Relaxed structures: Fd-3m ScNi2(110) on Pnma LaYO3(100)

3 cells of ScNi2(110) on 2 of LaYO3(100), with [1-1-2] along [010]; the film is strained by +1.3% and −0.9% in the plane and −0.1% along its normal. The learned potential PET-MAD placed the film on the substrate, for up to three pairs of terminations. DFT then relaxed up to 6 Å on each side of the interface, with the rest of the substrate held and the rest of the film rigid, and the same atoms of each slab alone.

The interface (24 La, 60 Ni, 72 O, 30 Sc and 24 Y atoms), relaxed in r2SCAN+rVV10:
210
Lattice="0 8.4871 0 -11.7352 0 0 0 0 43.2" pbc="T T F"
O -6.617 0.135 7.233
O -0.75 0.135 7.233
O -6.617 4.106 7.236
O -0.749 4.106 7.236
O -9.453 2.12 7.701
O -3.586 2.12 7.701
La -5.918 6.365 7.884
La -0.051 6.365 7.884
Y -8.633 0.098 8.094
Y -2.766 0.098 8.094
Y -8.634 4.144 8.096
Y -2.766 4.144 8.096
La -11.673 2.122 8.188
La -5.805 2.122 8.188
O -8.161 6.364 8.305
O -2.293 6.364 8.305
O -10.469 4.877 9.258
O -4.601 4.877 9.258
O -10.47 7.856 9.254
O -4.602 7.856 9.254
O -7.727 0.545 9.967
O -1.86 0.545 9.967
O -7.726 3.692 9.966
O -1.858 3.692 9.966
O -10.963 2.121 10.645
O -5.096 2.121 10.645
La -8.936 6.365 10.73
La -3.069 6.365 10.73
Y -11.706 0.01 11.049
Y -5.838 0.01 11.049
Y -11.704 4.232 11.05
Y -5.836 4.232 11.05
O -6.588 6.366 11.35
O -0.72 6.366 11.35
La -8.714 2.121 11.41
La -2.847 2.121 11.41
O -9.928 4.83 12.253
O -4.06 4.83 12.253
O -9.928 7.901 12.253
O -4.06 7.901 12.253
O -6.994 0.587 12.934
O -1.126 0.587 12.934
O -6.994 3.657 12.934
O -1.126 3.657 12.934
O -9.565 2.122 13.748
O -3.697 2.122 13.748
La -11.642 6.365 13.81
La -5.774 6.365 13.81
Y -8.801 0 14.112
Y -2.934 0 14.112
Y -8.801 4.244 14.112
Y -2.934 4.244 14.112
La -5.961 2.122 14.414
La -0.093 2.122 14.414
O -8.038 6.365 14.476
O -2.17 6.365 14.476
O -10.609 4.83 15.29
O -4.741 4.83 15.29
O -10.609 7.901 15.29
O -4.741 7.901 15.29
O -7.675 0.587 15.971
O -1.808 0.587 15.971
O -7.675 3.657 15.971
O -1.808 3.657 15.971
O -10.971 2.122 16.786
O -5.104 2.122 16.786
La -8.895 6.365 16.847
La -3.027 6.365 16.847
Y -5.868 0 17.149
Y 0 0 17.149
Y -5.868 4.244 17.149
Y 0 4.244 17.149
La -8.708 2.122 17.451
La -2.841 2.122 17.451
O -6.631 6.365 17.513
O -0.764 6.365 17.513
O -9.928 4.83 18.328
O -4.06 4.83 18.328
O -9.928 7.901 18.328
O -4.06 7.901 18.328
O -6.994 0.587 19.009
O -1.126 0.587 19.009
O -6.994 3.657 19.009
O -1.126 3.657 19.009
O -3.631 2.094 19.816
La -5.764 6.322 19.896
La -11.644 6.414 19.899
O -9.533 2.157 19.966
Y -2.925 0.001 20.197
Y -2.911 4.22 20.189
Y -8.785 4.28 20.184
Y -8.781 8.479 20.231
La -0.108 2.047 20.524
La -5.935 2.183 20.455
O -2.166 6.346 20.521
O -8.037 6.393 20.656
O -10.817 8.196 21.227
O -4.82 4.723 21.282
O -10.548 4.848 21.433
O -4.682 7.819 21.424
O -7.439 0.766 21.858
O -1.613 3.527 21.89
O -7.592 3.765 22.065
O -1.872 0.372 22.213
O -4.99 2.062 22.768
La -3.025 6.451 22.866
Y -5.846 0.067 23.126
La -8.627 6.072 23.116
La -8.909 2.093 23.241
Y -0.002 4.318 23.184
O -11.36 2.084 23.297
Y -5.734 4.101 23.322
Y -11.6 8.357 23.357
La -2.746 2.163 23.511
O -0.744 6.346 23.468
O -6.317 6.335 23.619
O -9.39 8.209 23.733
O -3.578 4.409 23.779
O -9.736 4.328 24.279
O -4.155 7.702 24.686
Ni -0.228 2.194 25.302
Ni -8.139 3.705 25.421
Ni -0.623 6.351 25.411
Ni -8.376 8.146 25.37
Ni -3.944 4.882 25.52
Ni -4.419 0.836 25.595
Sc -5.922 6.72 25.627
Sc -10.461 4.497 26.221
Sc -2.918 7.268 26.415
Sc -6.679 1.513 26.502
Ni -0.407 0.072 26.564
Ni -2.286 1.569 26.583
Ni -6.181 4.3 26.551
Sc -1.765 4.297 26.619
Ni -8.15 5.844 26.63
Ni -10.187 7.171 26.62
Sc -9.715 1.507 26.66
Ni -4.305 2.9 26.718
Ni -0.303 2.261 27.67
Ni -8.154 3.665 27.749
Ni -0.395 6.433 27.721
Ni -8.159 7.976 27.696
Ni -4.263 5.111 27.784
Ni -4.187 0.862 27.878
Sc -6.608 5.943 28.764
Sc -1.813 0.106 28.923
Ni -10.127 2.965 28.95
Sc -9.633 5.74 28.914
Sc -10.62 0.046 29.003
Ni -6.201 0.164 28.98
Ni -8.172 1.552 28.963
Sc -2.804 2.931 29.009
Sc -5.769 3.021 28.99
Ni -0.353 4.345 28.972
Ni -2.308 5.778 28.966
Ni -4.233 7.232 28.988
Ni -0.34 2.219 30.13
Ni -8.177 7.893 30.132
Ni -4.276 0.821 30.206
Ni -8.184 3.675 30.166
Ni -4.266 5.091 30.171
Ni -0.342 6.482 30.153
Ni -0.344 0.128 31.356
Sc -9.648 1.549 31.357
Sc -6.697 1.535 31.357
Ni -2.305 1.538 31.357
Ni -4.256 2.957 31.356
Sc -10.609 4.364 31.357
Ni -6.217 4.367 31.357
Sc -1.824 4.378 31.357
Ni -8.168 5.786 31.356
Ni -10.129 7.196 31.357
Sc -5.736 7.207 31.357
Sc -2.785 7.193 31.357
Ni -4.269 0.824 32.565
Ni -0.34 2.26 32.562
Ni -8.181 3.653 32.565
Ni -4.252 5.089 32.562
Ni -0.357 6.482 32.565
Ni -8.163 7.918 32.562
Sc -10.611 0.104 33.672
Sc -1.812 0.149 33.67
Sc -2.787 2.933 33.672
Sc -5.724 2.978 33.67
Sc -9.636 5.807 33.67
Sc -6.699 5.762 33.672
Ni -6.217 0.125 33.765
Ni -8.17 1.541 33.763
Ni -10.129 2.954 33.765
Ni -0.346 4.37 33.763
Ni -2.305 5.783 33.765
Ni -4.258 7.199 33.763
Ni -4.326 0.724 35.069
Ni -0.284 2.356 35.071
Ni -8.238 3.553 35.069
Ni -4.195 5.185 35.071
Ni -0.414 6.382 35.069
Ni -8.107 8.014 35.071
Ni -0.345 0.127 35.84
Ni -4.256 2.956 35.84
Ni -8.168 5.785 35.84
Ni -2.304 1.536 35.884
Ni -6.216 4.365 35.884
Ni -10.127 7.194 35.884
Sc -9.722 1.441 36.067
Sc -6.616 1.638 36.065
Sc -1.899 4.27 36.067
Sc -10.527 4.467 36.065
Sc -5.81 7.099 36.067
Sc -2.704 7.296 36.065

The strained slab of Fd-3m ScNi2(110) alone (60 Ni and 30 Sc atoms), relaxed in r2SCAN+rVV10:
90
Lattice="0 8.4871 0 -11.7352 0 0 0 0 24" pbc="T T F"
Ni -4.522 0.757 6.705
Ni -0.409 2.44 6.705
Ni -8.433 3.586 6.705
Ni -4.321 5.269 6.705
Ni -0.61 6.415 6.705
Ni -8.233 8.098 6.705
Sc -9.854 1.535 7.636
Sc -6.812 1.661 7.638
Sc -2.03 4.364 7.636
Sc -10.724 4.49 7.638
Sc -5.942 7.194 7.636
Sc -2.901 7.319 7.638
Ni -0.509 0.184 7.846
Ni -2.465 1.599 7.821
Ni -4.421 3.013 7.846
Ni -6.377 4.428 7.821
Ni -8.333 5.842 7.846
Ni -10.289 7.256 7.821
Ni -4.417 0.885 8.968
Ni -0.514 2.313 8.967
Ni -8.328 3.714 8.968
Ni -4.425 5.142 8.967
Ni -0.505 6.543 8.968
Ni -8.337 7.971 8.967
Ni -6.377 0.184 10.149
Ni -10.289 3.013 10.149
Ni -2.466 5.842 10.149
Sc -10.764 0.183 10.161
Sc -1.989 0.185 10.162
Ni -8.333 1.599 10.156
Sc -5.901 3.015 10.162
Sc -2.94 3.012 10.161
Ni -0.509 4.428 10.156
Sc -9.813 5.844 10.162
Sc -6.852 5.841 10.161
Ni -4.421 7.257 10.156
Ni -4.43 0.888 11.361
Ni -0.502 2.309 11.36
Ni -8.342 3.717 11.361
Ni -4.414 5.138 11.36
Ni -0.519 6.546 11.361
Ni -8.325 7.967 11.36
Ni -0.505 0.185 12.56
Sc -9.808 1.606 12.561
Sc -6.858 1.592 12.561
Ni -2.466 1.595 12.56
Ni -4.417 3.014 12.56
Sc -10.769 4.421 12.561
Ni -6.378 4.424 12.56
Sc -1.985 4.435 12.561
Ni -8.329 5.843 12.56
Sc -2.946 7.25 12.561
Ni -10.29 7.253 12.56
Sc -5.897 7.264 12.561
Ni -4.43 0.881 13.769
Ni -0.5 2.317 13.766
Ni -8.341 3.71 13.769
Ni -4.412 5.146 13.766
Ni -0.518 6.539 13.769
Ni -8.324 7.975 13.766
Sc -10.771 0.161 14.875
Sc -1.973 0.206 14.874
Sc -5.885 3.035 14.874
Sc -2.948 2.99 14.875
Sc -6.86 5.819 14.875
Sc -9.796 5.864 14.874
Ni -6.378 0.182 14.969
Ni -8.331 1.598 14.967
Ni -10.289 3.011 14.969
Ni -0.507 4.427 14.967
Ni -2.466 5.84 14.969
Ni -4.419 7.256 14.967
Ni -4.487 0.78 16.273
Ni -0.444 2.413 16.275
Ni -8.398 3.61 16.273
Ni -4.356 5.242 16.275
Ni -0.575 6.439 16.273
Ni -8.268 8.071 16.275
Ni -0.505 0.183 17.044
Ni -4.417 3.013 17.044
Ni -8.329 5.842 17.044
Ni -2.465 1.593 17.088
Ni -6.376 4.422 17.088
Ni -10.288 7.251 17.088
Sc -9.883 1.498 17.271
Sc -6.776 1.695 17.269
Sc -2.059 4.327 17.271
Sc -10.688 4.524 17.269
Sc -5.971 7.156 17.271
Sc -2.865 7.353 17.269

The interface (24 La, 60 Ni, 72 O, 30 Sc and 24 Y atoms), relaxed in r2SCAN+rVV10:
210
Lattice="0 8.4871 0 -11.7352 0 0 0 0 43.2" pbc="T T F"
O -6.617 0.135 6.75
O -0.75 0.135 6.75
O -6.617 4.106 6.752
O -0.749 4.106 6.752
O -9.453 2.12 7.218
O -3.586 2.12 7.218
La -5.918 6.365 7.401
La -0.051 6.365 7.401
Y -8.633 0.098 7.611
Y -2.766 0.098 7.611
Y -8.634 4.144 7.613
Y -2.766 4.144 7.613
La -11.673 2.122 7.704
La -5.805 2.122 7.704
O -8.161 6.364 7.822
O -2.293 6.364 7.822
O -10.469 4.877 8.774
O -4.601 4.877 8.774
O -10.47 7.856 8.771
O -4.602 7.856 8.771
O -7.727 0.545 9.483
O -1.86 0.545 9.483
O -7.726 3.692 9.483
O -1.858 3.692 9.483
O -10.963 2.121 10.162
O -5.096 2.121 10.162
La -8.936 6.365 10.247
La -3.069 6.365 10.247
Y -11.706 0.01 10.566
Y -5.838 0.01 10.566
Y -11.704 4.232 10.566
Y -5.836 4.232 10.566
La -8.714 2.121 10.926
La -2.847 2.121 10.926
O -6.588 6.366 10.866
O -0.72 6.366 10.866
O -9.928 4.83 11.77
O -4.06 4.83 11.77
O -9.928 7.901 11.77
O -4.06 7.901 11.77
O -6.994 0.587 12.45
O -1.126 0.587 12.45
O -6.994 3.657 12.45
O -1.126 3.657 12.45
O -9.565 2.122 13.265
O -3.697 2.122 13.265
La -11.642 6.365 13.327
La -5.774 6.365 13.327
Y -8.801 0 13.629
Y -2.934 0 13.629
Y -8.801 4.244 13.629
Y -2.934 4.244 13.629
La -5.961 2.122 13.931
La -0.093 2.122 13.931
O -8.038 6.365 13.992
O -2.17 6.365 13.992
O -10.609 4.83 14.807
O -4.741 4.83 14.807
O -10.609 7.901 14.807
O -4.741 7.901 14.807
O -7.675 0.587 15.488
O -1.808 0.587 15.488
O -7.675 3.657 15.488
O -1.808 3.657 15.488
O -10.971 2.122 16.302
O -5.104 2.122 16.302
La -8.895 6.365 16.364
La -3.027 6.365 16.364
Y -5.868 0 16.666
Y 0 0 16.666
Y -5.868 4.244 16.666
Y 0 4.244 16.666
La -8.708 2.122 16.968
La -2.841 2.122 16.968
O -6.631 6.365 17.03
O -0.764 6.365 17.03
O -9.928 4.83 17.844
O -4.06 4.83 17.844
O -9.928 7.901 17.844
O -4.06 7.901 17.844
O -6.994 0.587 18.525
O -1.126 0.587 18.525
O -6.994 3.657 18.525
O -1.126 3.657 18.525
O -9.544 2.146 19.377
La -11.595 6.418 19.4
La -5.786 6.355 19.417
O -3.532 2.105 19.515
Y -8.803 0.035 19.683
Y -8.789 4.247 19.706
Y -2.895 4.345 19.734
Y -2.865 8.364 19.738
La -5.835 2.119 19.901
La -0.138 2.087 20.011
O -2.07 6.35 19.98
O -8.055 6.388 19.978
O -4.891 4.614 20.777
O -4.819 8.103 20.762
O -10.561 4.925 20.943
O -10.56 7.902 21.023
O -7.7 0.548 21.511
O -1.581 0.551 21.518
O -1.665 3.627 21.48
O -7.874 3.956 21.767
O -5.486 2.148 22.261
La -8.839 6.441 22.337
O -10.977 2.172 22.352
La -3.098 2.068 22.507
Y -11.721 4.302 22.64
Y -5.892 8.473 22.595
Y -5.882 4.272 22.75
O -6.481 6.384 22.803
La -8.758 2.107 22.907
Y -11.652 0.086 22.967
O -0.688 6.349 23.422
La -3.018 6.348 23.566
O -3.834 4.074 23.73
O -9.403 8.337 23.741
O -4.076 0.065 23.877
O -10.063 5.22 24.176
Ni -6.575 6.445 24.768
Ni -2.505 0.751 24.902
Ni -10.437 3.484 24.962
Sc -0.028 5.986 25.398
Sc -8.389 8.343 25.493
Sc -3.949 3.278 25.595
Sc -4.945 0.025 25.816
Sc -8.775 5.334 25.8
Ni -8.282 2.673 25.933
Ni -0.552 0.043 26.032
Sc -0.943 2.759 25.99
Ni -6.409 4.234 25.993
Ni -10.399 1.409 26.067
Ni -4.493 5.783 26.109
Ni -2.465 7.083 26.148
Ni -6.308 2.088 26.991
Ni -2.422 4.891 27.007
Ni -6.498 6.405 27.063
Ni -10.334 7.678 27.081
Ni -2.478 0.737 27.184
Ni -10.179 3.436 27.231
Sc -8.748 1.293 28.23
Ni -4.429 1.405 28.31
Ni -2.482 2.814 28.317
Sc -4.887 4.211 28.302
Ni -0.484 4.184 28.289
Ni -10.281 5.585 28.282
Sc -0.938 6.947 28.252
Ni -8.361 7.036 28.285
Sc -3.965 7.075 28.342
Ni -6.394 8.46 28.29
Sc -11.734 1.335 28.407
Sc -7.838 4.174 28.37
Ni -2.489 0.685 29.525
Ni -6.383 2.095 29.476
Ni -10.294 3.515 29.542
Ni -2.456 4.933 29.483
Ni -6.385 6.325 29.48
Ni -10.296 7.714 29.516
Ni -10.3 1.383 30.716
Ni -8.339 2.793 30.716
Sc -3.948 2.79 30.716
Sc -0.997 2.804 30.716
Ni -6.388 4.212 30.716
Sc -8.82 5.633 30.716
Ni -4.427 5.622 30.716
Sc -0.036 5.619 30.716
Ni -2.477 7.041 30.716
Sc -7.859 8.448 30.716
Sc -4.909 8.462 30.716
Ni -0.516 8.451 30.716
Ni -2.487 0.695 31.873
Ni -6.385 2.094 31.941
Ni -10.31 3.524 31.873
Ni -2.474 4.923 31.941
Ni -6.398 6.353 31.873
Ni -10.297 7.752 31.941
Sc -8.816 1.381 33.095
Ni -4.433 1.384 33.122
Sc -0.035 1.368 33.068
Ni -2.476 2.802 33.119
Sc -7.858 4.197 33.068
Sc -4.904 4.21 33.095
Ni -0.521 4.213 33.122
Ni -10.299 5.631 33.119
Ni -8.345 7.042 33.122
Sc -3.947 7.027 33.068
Sc -0.992 7.039 33.095
Ni -6.387 8.46 33.119
Ni -2.475 0.687 34.236
Ni -10.298 3.516 34.236
Ni -6.386 6.345 34.236
Ni -6.328 1.994 34.442
Ni -2.416 4.823 34.442
Ni -10.24 7.652 34.442
Ni -10.305 1.384 35.31
Ni -8.338 2.798 35.342
Ni -6.393 4.213 35.31
Ni -4.426 5.627 35.342
Ni -2.481 7.043 35.31
Ni -0.514 8.456 35.342
Sc -7.911 0.004 35.536
Sc -4 2.833 35.536
Sc -0.088 5.662 35.536
Sc -0.926 2.674 35.575
Sc -8.749 5.503 35.575
Sc -4.837 8.332 35.575
Ni -2.569 0.795 36.485
Ni -10.392 3.624 36.485
Ni -6.481 6.453 36.485

The strained slab of Fd-3m ScNi2(110) alone (60 Ni and 30 Sc atoms), relaxed in r2SCAN+rVV10:
90
Lattice="0 8.4871 0 -11.7352 0 0 0 0 25.6" pbc="T T F"
Ni -2.566 0.801 7.006
Ni -10.389 3.63 7.006
Ni -6.477 6.459 7.006
Sc -7.906 0.007 7.952
Sc -0.923 2.682 7.952
Sc -3.995 2.836 7.952
Sc -8.747 5.511 7.952
Sc -0.083 5.665 7.952
Sc -4.835 8.34 7.952
Ni -10.299 1.393 8.191
Ni -8.333 2.809 8.165
Ni -6.387 4.222 8.191
Ni -4.421 5.638 8.165
Ni -2.476 7.051 8.191
Ni -0.509 8.467 8.165
Ni -6.335 2.01 9.079
Ni -2.423 4.839 9.079
Ni -10.246 7.668 9.079
Ni -2.464 0.687 9.252
Ni -10.288 3.516 9.252
Ni -6.376 6.345 9.252
Sc -8.806 1.382 10.416
Ni -4.43 1.382 10.383
Ni -2.473 2.801 10.389
Sc -4.894 4.211 10.416
Ni -0.518 4.211 10.383
Ni -10.296 5.63 10.389
Ni -8.342 7.04 10.383
Sc -0.982 7.04 10.416
Ni -6.384 8.459 10.389
Sc -0.025 1.367 10.456
Sc -7.849 4.196 10.456
Sc -3.937 7.025 10.456
Ni -2.482 0.689 11.608
Ni -6.375 2.092 11.582
Ni -10.305 3.518 11.608
Ni -2.463 4.921 11.582
Ni -6.393 6.347 11.608
Ni -10.287 7.75 11.582
Ni -10.298 1.387 12.812
Ni -8.337 2.797 12.812
Sc -3.946 2.794 12.812
Sc -0.995 2.808 12.812
Ni -6.386 4.216 12.812
Sc -8.818 5.637 12.812
Ni -4.425 5.626 12.812
Sc -0.034 5.623 12.812
Ni -2.474 7.045 12.812
Sc -7.857 8.452 12.812
Sc -4.907 8.466 12.812
Ni -0.514 8.455 12.812
Ni -2.485 0.699 13.97
Ni -6.383 2.097 14.037
Ni -10.308 3.528 13.97
Ni -2.472 4.926 14.037
Ni -6.396 6.357 13.97
Ni -10.295 7.755 14.037
Sc -8.814 1.384 15.191
Ni -4.431 1.388 15.219
Sc -0.033 1.372 15.165
Ni -2.474 2.806 15.215
Sc -7.856 4.201 15.165
Sc -4.902 4.213 15.191
Ni -0.519 4.217 15.219
Ni -10.297 5.635 15.215
Ni -8.343 7.046 15.219
Sc -3.945 7.03 15.165
Sc -0.99 7.042 15.191
Ni -6.385 8.464 15.215
Ni -2.473 0.691 16.332
Ni -10.296 3.52 16.332
Ni -6.384 6.349 16.332
Ni -6.326 1.998 16.538
Ni -2.414 4.827 16.538
Ni -10.238 7.656 16.538
Ni -10.303 1.388 17.407
Ni -8.336 2.802 17.438
Ni -6.391 4.217 17.407
Ni -4.424 5.631 17.438
Ni -2.479 7.046 17.407
Ni -0.512 8.46 17.438
Sc -7.909 0.008 17.632
Sc -3.998 2.837 17.632
Sc -0.086 5.666 17.632
Sc -0.924 2.678 17.671
Sc -8.747 5.507 17.671
Sc -4.835 8.336 17.671
Ni -2.567 0.798 18.581
Ni -10.39 3.627 18.581
Ni -6.479 6.456 18.581

The interface (24 La, 60 Ni, 72 O, 30 Sc and 24 Y atoms), relaxed in r2SCAN+rVV10:
210
Lattice="0 8.4871 0 -11.7352 0 0 0 0 43.2" pbc="T T F"
O -6.617 0.135 6.988
O -0.75 0.135 6.988
O -6.617 4.106 6.99
O -0.749 4.106 6.99
O -9.453 2.12 7.455
O -3.586 2.12 7.455
La -5.918 6.365 7.639
La -0.051 6.365 7.639
Y -8.633 0.098 7.849
Y -2.766 0.098 7.849
La -11.673 2.122 7.942
La -5.805 2.122 7.942
Y -8.634 4.144 7.851
Y -2.766 4.144 7.851
O -8.161 6.364 8.06
O -2.293 6.364 8.06
O -10.469 4.877 9.012
O -4.601 4.877 9.012
O -10.47 7.856 9.009
O -4.602 7.856 9.009
O -7.727 0.545 9.721
O -1.86 0.545 9.721
O -7.726 3.692 9.721
O -1.858 3.692 9.721
O -10.963 2.121 10.399
O -5.096 2.121 10.399
La -8.936 6.365 10.485
La -3.069 6.365 10.485
Y -11.706 0.01 10.803
Y -5.838 0.01 10.803
Y -11.704 4.232 10.804
Y -5.836 4.232 10.804
O -6.588 6.366 11.104
O -0.72 6.366 11.104
La -8.714 2.121 11.164
La -2.847 2.121 11.164
O -9.928 4.83 12.007
O -4.06 4.83 12.007
O -9.928 7.901 12.007
O -4.06 7.901 12.007
O -6.994 0.587 12.688
O -1.126 0.587 12.688
O -6.994 3.657 12.688
O -1.126 3.657 12.688
O -9.565 2.122 13.503
O -3.697 2.122 13.503
La -11.642 6.365 13.564
La -5.774 6.365 13.564
Y -8.801 0 13.867
Y -2.934 0 13.867
Y -8.801 4.244 13.867
Y -2.934 4.244 13.867
La -5.961 2.122 14.169
La -0.093 2.122 14.169
O -8.038 6.365 14.23
O -2.17 6.365 14.23
O -10.609 4.83 15.045
O -4.741 4.83 15.045
O -10.609 7.901 15.045
O -4.741 7.901 15.045
O -7.675 0.587 15.726
O -1.808 0.587 15.726
O -7.675 3.657 15.726
O -1.808 3.657 15.726
O -10.971 2.122 16.54
O -5.104 2.122 16.54
La -8.895 6.365 16.602
La -3.027 6.365 16.602
Y -5.868 0 16.904
Y 0 0 16.904
Y -5.868 4.244 16.904
Y 0 4.244 16.904
La -8.708 2.122 17.206
La -2.841 2.122 17.206
O -6.631 6.365 17.268
O -0.764 6.365 17.268
O -9.928 4.83 18.082
O -4.06 4.83 18.082
O -9.928 7.901 18.082
O -4.06 7.901 18.082
O -6.994 0.587 18.763
O -1.126 0.587 18.763
O -6.994 3.657 18.763
O -1.126 3.657 18.763
O -3.715 2.113 19.58
O -9.448 2.112 19.664
La -11.718 6.344 19.737
La -5.733 6.363 19.665
Y -2.954 0.024 19.88
Y -2.963 4.182 19.902
Y -8.763 4.286 19.947
Y -8.752 8.468 19.922
O -2.309 6.349 20.061
La -0.004 2.173 20.207
La -6.006 2.107 20.299
O -8.024 6.365 20.442
O -10.779 4.492 20.865
O -4.765 7.923 21.145
O -4.727 4.863 21.216
O -10.494 8.014 21.173
O -7.446 3.588 21.706
O -1.785 0.456 21.762
O -7.612 0.496 21.919
O -1.91 3.753 21.852
O -0.571 6.381 22.348
La -2.91 6.285 22.412
O -11.29 2.143 22.627
O -5.02 2.122 22.593
La -8.828 6.659 22.771
Y -11.709 4.398 22.883
Y -11.73 8.391 22.908
Y -5.751 0.043 23.128
La -2.779 1.979 23.122
La -8.95 2.337 23.061
Y -5.804 4.188 23.108
O -9.604 4.647 23.499
O -6.639 6.348 23.674
O -3.81 7.832 23.914
O -9.705 0.209 24.193
O -3.899 4.845 24.156
Ni -9.647 4.768 25.513
Sc -4.087 6.54 25.461
Ni -5.795 1.959 25.722
Ni -7.67 3.306 25.724
Sc -7.113 6.087 25.677
Sc -11 0.542 25.846
Sc -8.189 0.494 25.759
Ni -3.708 0.703 25.795
Sc -3.41 3.676 25.772
Ni -11.584 6.218 25.757
Ni -1.626 7.804 25.784
Sc -0.334 3.456 25.996
Ni -1.732 1.456 26.713
Ni -5.75 8.325 26.709
Ni -9.625 2.671 26.761
Ni -5.75 4.113 26.785
Ni -1.819 5.645 26.799
Ni -9.583 6.825 26.788
Ni -9.61 0.555 28.041
Sc -4.199 1.985 28.024
Ni -3.768 4.876 28.02
Ni -5.698 6.241 27.988
Ni -7.653 7.626 28.012
Ni -11.561 2.021 28.106
Sc -7.163 1.997 28.07
Ni -1.793 3.486 28.085
Sc -8.159 4.797 28.059
Sc -11.035 4.904 28.148
Sc -3.292 7.678 28.077
Sc -0.355 7.664 28.112
Ni -1.808 1.317 29.21
Ni -9.586 2.688 29.223
Ni -5.695 4.142 29.213
Ni -1.818 5.576 29.237
Ni -9.606 6.97 29.237
Ni -5.702 8.365 29.192
Ni -3.754 0.598 30.424
Ni -5.7 2.006 30.425
Ni -7.649 3.421 30.432
Sc -3.279 3.437 30.431
Ni -9.606 4.832 30.44
Sc -7.177 6.255 30.425
Ni -1.794 7.683 30.444
Sc -11.083 0.614 30.459
Sc -8.127 0.573 30.451
Sc -0.324 3.414 30.46
Sc -4.239 6.244 30.457
Ni -11.574 6.26 30.451
Ni -1.787 1.31 31.627
Ni -9.618 2.713 31.628
Ni -5.698 4.138 31.627
Ni -1.794 5.542 31.628
Ni -9.61 6.968 31.627
Ni -5.706 8.371 31.628
Ni -9.612 0.597 32.841
Ni -11.569 2.01 32.842
Ni -1.788 3.426 32.841
Ni -3.745 4.839 32.842
Ni -5.7 6.255 32.841
Ni -7.657 7.668 32.842
Sc -7.178 2.014 32.855
Sc -4.223 2.007 32.855
Sc -11.089 4.843 32.855
Sc -8.135 4.836 32.855
Sc -3.266 7.672 32.855
Sc -0.311 7.665 32.855
Ni -1.785 1.316 34.007
Ni -9.617 2.705 34.008
Ni -5.696 4.145 34.007
Ni -1.793 5.534 34.008
Ni -9.608 6.974 34.007
Ni -5.705 8.363 34.008
Ni -3.744 0.595 35.172
Ni -5.7 2.01 35.151
Ni -7.656 3.424 35.172
Ni -9.612 4.839 35.151
Ni -11.568 6.253 35.172
Ni -1.788 7.668 35.151
Sc -11.136 0.527 35.377
Sc -8.088 0.664 35.374
Sc -3.313 3.356 35.377
Sc -0.265 3.493 35.374
Sc -7.225 6.185 35.377
Sc -4.177 6.322 35.374
Ni -1.7 1.427 36.28
Ni -9.701 2.594 36.282
Ni -5.612 4.256 36.28
Ni -1.878 5.423 36.282
Ni -9.524 7.085 36.28
Ni -5.79 8.252 36.282

The strained slab of Fd-3m ScNi2(110) alone (60 Ni and 30 Sc atoms), relaxed in r2SCAN+rVV10:
90
Lattice="0 8.4871 0 -11.7352 0 0 0 0 24" pbc="T T F"
Sc -11.161 0.506 6.708
Sc -8.061 0.711 6.709
Sc -3.336 3.336 6.708
Sc -0.237 3.539 6.71
Sc -7.249 6.166 6.71
Sc -4.149 6.368 6.709
Ni -3.743 0.609 6.875
Ni -5.699 2.023 6.911
Ni -7.654 3.438 6.875
Ni -9.61 4.853 6.911
Ni -11.566 6.267 6.875
Ni -1.787 7.681 6.911
Ni -1.733 1.411 7.723
Ni -9.664 2.637 7.723
Ni -5.644 4.24 7.722
Ni -1.841 5.465 7.723
Ni -9.557 7.069 7.723
Ni -5.752 8.294 7.723
Ni -9.611 0.609 9.02
Ni -11.566 2.024 9.012
Ni -1.787 3.438 9.02
Ni -3.743 4.853 9.012
Ni -5.699 6.267 9.021
Ni -7.655 7.681 9.012
Sc -7.165 2.046 9.099
Sc -4.232 2.001 9.098
Sc -8.143 4.828 9.099
Sc -11.076 4.878 9.098
Sc -3.255 7.705 9.099
Sc -0.322 7.659 9.099
Ni -1.778 1.324 10.213
Ni -9.62 2.723 10.213
Ni -5.69 4.152 10.213
Ni -1.796 5.552 10.213
Ni -9.602 6.982 10.212
Ni -5.708 8.381 10.213
Sc -11.079 0.631 11.438
Sc -8.143 0.588 11.437
Ni -3.743 0.609 11.432
Ni -5.699 2.024 11.435
Ni -7.655 3.438 11.432
Sc -0.318 3.417 11.436
Sc -3.255 3.459 11.438
Ni -9.61 4.853 11.435
Sc -4.231 6.245 11.438
Ni -11.567 6.267 11.433
Sc -7.167 6.289 11.437
Ni -1.787 7.682 11.435
Ni -1.784 1.322 12.616
Ni -9.615 2.726 12.617
Ni -5.696 4.151 12.616
Ni -1.792 5.555 12.617
Ni -9.607 6.98 12.616
Ni -5.703 8.384 12.617
Ni -9.609 0.609 13.831
Ni -11.566 2.023 13.832
Sc -7.175 2.026 13.844
Sc -4.22 2.02 13.845
Ni -1.785 3.438 13.831
Sc -8.132 4.849 13.845
Sc -11.087 4.856 13.844
Ni -3.743 4.852 13.832
Ni -5.697 6.267 13.831
Ni -7.654 7.681 13.832
Sc -3.263 7.685 13.844
Sc -0.309 7.678 13.845
Ni -1.782 1.329 14.996
Ni -9.614 2.718 14.997
Ni -5.694 4.158 14.996
Ni -1.791 5.547 14.997
Ni -9.605 6.987 14.996
Ni -5.702 8.376 14.997
Ni -5.697 2.023 16.14
Ni -9.609 4.852 16.14
Ni -1.785 7.681 16.14
Ni -3.741 0.608 16.161
Ni -7.653 3.437 16.161
Ni -11.565 6.266 16.161
Sc -11.134 0.54 16.366
Sc -8.086 0.676 16.364
Sc -3.31 3.369 16.366
Sc -0.262 3.506 16.364
Sc -7.222 6.198 16.366
Sc -4.174 6.335 16.364
Ni -1.697 1.44 17.269
Ni -9.699 2.606 17.271
Ni -5.609 4.269 17.269
Ni -1.875 5.435 17.271
Ni -9.521 7.098 17.269
Ni -5.787 8.264 17.271
